Relaxed crystal structures

GeSb4Te6S (P-3m1), relaxed in rev-vdW-DF2:
{"group": "P-3m1", "cell": {"a": 4.244, "c": 23.467}, "sites": [["Ge", "1a", 0, 0, 0], ["Sb", "2d", "1/3", "2/3", 0.1598], ["Sb", "2d", "1/3", "2/3", 0.4302], ["Te", "2c", 0, 0, 0.2339], ["Te", "2d", "1/3", "2/3", 0.6441], ["Te", "2d", "1/3", "2/3", 0.9272], ["S", "1b", 0, 0, 0.5]]}

BiInTe2 (R-3m), relaxed in rev-vdW-DF2:
{"group": "R-3m", "cell": {"a": 4.542, "c": 22.562}, "sites": [["In", "3a", 0, 0, 0], ["Bi", "3b", 0, 0, 0.5], ["Te", "6c", 0, 0, 0.2469]]}

Bi2PoTe2 (R-3m), relaxed in rev-vdW-DF2:
{"group": "R-3m", "cell": {"a": 4.463, "c": 30.909}, "sites": [["Po", "3a", 0, 0, 0], ["Bi", "6c", 0, 0, 0.4018], ["Te", "6c", 0, 0, 0.2092]]}

Bi4Te5Se (P2/m), relaxed in rev-vdW-DF2:
{"group": "P2/m", "cell": {"a": 7.572, "b": 4.379, "c": 10.536, "beta": 103.74}, "sites": [["Se", "1a", 0, 0, 0], ["Te", "1e", 0.5, 0.5, 0], ["Bi", "2m", 0.3917, 0, 0.1953], ["Bi", "2n", 0.9034, 0.5, 0.1857], ["Te", "2m", 0.2119, 0, 0.6445], ["Te", "2n", 0.713, 0.5, 0.6311]]}

Bi4PoTe4Se (P2/m), relaxed in rev-vdW-DF2:
{"group": "P2/m", "cell": {"a": 7.598, "b": 4.399, "c": 10.533, "beta": 103.64}, "sites": [["Se", "1a", 0, 0, 0], ["Po", "1e", 0.5, 0.5, 0], ["Bi", "2m", 0.3915, 0, 0.2008], ["Bi", "2n", 0.9074, 0.5, 0.1877], ["Te", "2m", 0.2109, 0, 0.6435], ["Te", "2n", 0.7124, 0.5, 0.6254]]}

Bi4PoTe4Se (C2/m), relaxed in rev-vdW-DF2:
{"group": "C2/m", "cell": {"a": 20.682, "b": 4.398, "c": 7.602, "beta": 97.11}, "sites": [["Se", "2a", 0, 0, 0], ["Po", "2d", 0, 0.5, 0.5], ["Bi", "4i", 0.0994, 0, 0.7081], ["Bi", "4i", 0.5944, 0, 0.1866], ["Te", "4i", 0.1785, 0, 0.39], ["Te", "4i", 0.6864, 0, 0.8965]]}

Bi4PoTe4Se (R3m), relaxed in rev-vdW-DF2:
{"group": "R3m", "cell": {"a": 4.389, "c": 61.47}, "sites": [["Se", "3a", 0, 0, 0], ["Bi", "3a", 0, 0, 0.6965], ["Po", "3a", 0, 0, 0.3933], ["Te", "3a", 0, 0, 0.1064], ["Bi", "3a", 0, 0, 0.8017], ["Te", "3a", 0, 0, 0.5015], ["Bi", "3a", 0, 0, 0.202], ["Te", "3a", 0, 0, 0.897], ["Te", "3a", 0, 0, 0.6089], ["Bi", "3a", 0, 0, 0.304]]}

Bi4PoTe4Se (Pm), relaxed in rev-vdW-DF2:
{"group": "Pm", "cell": {"a": 7.603, "b": 4.392, "c": 10.562, "beta": 103.83}, "sites": [["Se", "1a", 0, 0, 0], ["Te", "1b", 0.5015, 0.5, 0.0035], ["Bi", "1a", 0.3925, 0, 0.1985], ["Bi", "1a", 0.6117, 0, 0.8118], ["Bi", "1b", 0.9059, 0.5, 0.1871], ["Bi", "1b", 0.0986, 0.5, 0.8176], ["Po", "1a", 0.7936, 0, 0.3663], ["Te", "1a", 0.2156, 0, 0.6494], ["Te", "1b", 0.2874, 0.5, 0.37], ["Te", "1b", 0.7141, 0.5, 0.6374]]}
